Relaxed surfaces of PIr2Ru2Si3 (P21/c)

Miller indices refer to the conventional cell with roughly a = 12.2 Å, b = 5.6 Å, c = 7.0 Å, beta = 115.6°. A slab's termination, or an adsorbate's site, needn't be the most stable one. Unless it was free, the lattice is the bulk crystal's, which may come from another functional.

A (100) slab (8 Ir, 4 P, 8 Ru and 12 Si atoms), relaxed in r2SCAN:
32
Lattice="5.6297 0 0 0 7.0696 0 0 0 24.2716" pbc="T T F"
P 4.63 2.939 7.285
P 3.815 6.474 7.285
Ir 0.011 0.841 8.074
Ir 2.804 4.376 8.074
Ru 2.916 1.406 8.205
Ru 5.529 4.941 8.205
Si 1.04 2.9 8.783
Si 1.775 6.435 8.783
Si 4.56 1.599 9.99
Si 3.885 5.134 9.99
Ir 2.753 3.061 10.693
Ir 0.062 6.595 10.693
Ru 2.866 0.061 10.919
Ru 5.578 3.595 10.919
Si 1.056 1.56 11.587
Si 1.759 5.095 11.587
Si 4.574 0.328 12.685
Si 3.871 3.863 12.685
Ru 2.763 1.827 13.353
Ru 0.052 5.362 13.353
Ir 5.568 2.362 13.578
Ir 2.877 5.897 13.578
Si 1.07 0.289 14.282
Si 1.745 3.824 14.282
Si 3.855 2.523 15.488
Si 4.589 6.058 15.488
Ru 2.714 0.482 16.067
Ru 0.101 4.017 16.067
Ir 5.618 1.047 16.198
Ir 2.826 4.582 16.198
P 1.815 2.484 16.987
P 1 6.018 16.987

A (20-1) slab (16 Ir, 8 P, 16 Ru and 24 Si atoms), relaxed in r2SCAN:
64
Lattice="5.6297 0 0 0 14.1387 0 0 0 24.3884" pbc="T T F"
P 3.907 14.045 7.297
Si 3.861 6.942 7.435
Si 4.622 10.556 7.401
Si 4.591 3.371 7.509
Ir 2.823 9.02 7.915
Ru 0.011 5.478 8.014
Ru 2.782 1.893 8.116
Ir 0.06 12.626 8.146
Ru 5.565 8.533 8.207
Ir 2.882 4.918 8.258
Ir 5.549 1.342 8.377
Ru 2.948 12.052 8.393
Si 1.718 7.001 8.734
Si 1.116 10.51 8.733
Si 1.076 3.445 8.814
P 1.788 14.049 8.837
Si 3.84 8.38 9.911
Si 4.565 4.793 9.972
P 4.571 11.914 10.027
Si 3.861 1.292 10.097
Ru 2.751 3.329 10.739
Ir 0.037 6.878 10.654
Ir 2.733 10.473 10.818
Ru 2.855 6.37 10.883
Ru 5.535 9.948 10.919
Ru 0.03 13.858 10.852
Ir 5.587 2.798 10.985
Ir 2.823 13.435 10.986
Si 1.743 8.367 11.535
Si 1.057 4.868 11.644
Si 1.752 1.345 11.735
P 1.039 11.914 11.689
Si 3.872 2.552 12.744
Si 4.567 6.075 12.653
P 3.853 9.645 12.699
Si 4.557 13.192 12.854
Ir 2.772 4.622 13.403
Ir 0.008 8.124 13.402
Ru 0.04 1.05 13.506
Ru 2.844 7.701 13.536
Ru 2.721 11.611 13.469
Ru 5.565 4.091 13.649
Ir 5.548 11.086 13.57
Ir 2.852 0.542 13.734
Si 1.046 6.128 14.292
Si 1.75 2.627 14.417
P 1.756 9.645 14.361
Si 1.025 13.179 14.477
Si 3.891 3.975 15.574
P 4.603 7.51 15.552
Si 4.533 0.419 15.654
Si 3.931 11.049 15.655
Ir 2.734 6.078 16.012
Ru 0.133 9.507 15.996
Ir 0.067 2.502 16.131
Ir 2.875 8.933 16.242
Ru 2.751 13.026 16.181
Ru 5.597 5.527 16.273
Ru 2.825 1.942 16.374
Ir 0.008 12.539 16.473
Si 1.776 4.049 16.879
Si 1.046 0.478 16.954
Si 1.808 11.003 16.987
P 1.092 7.514 17.092
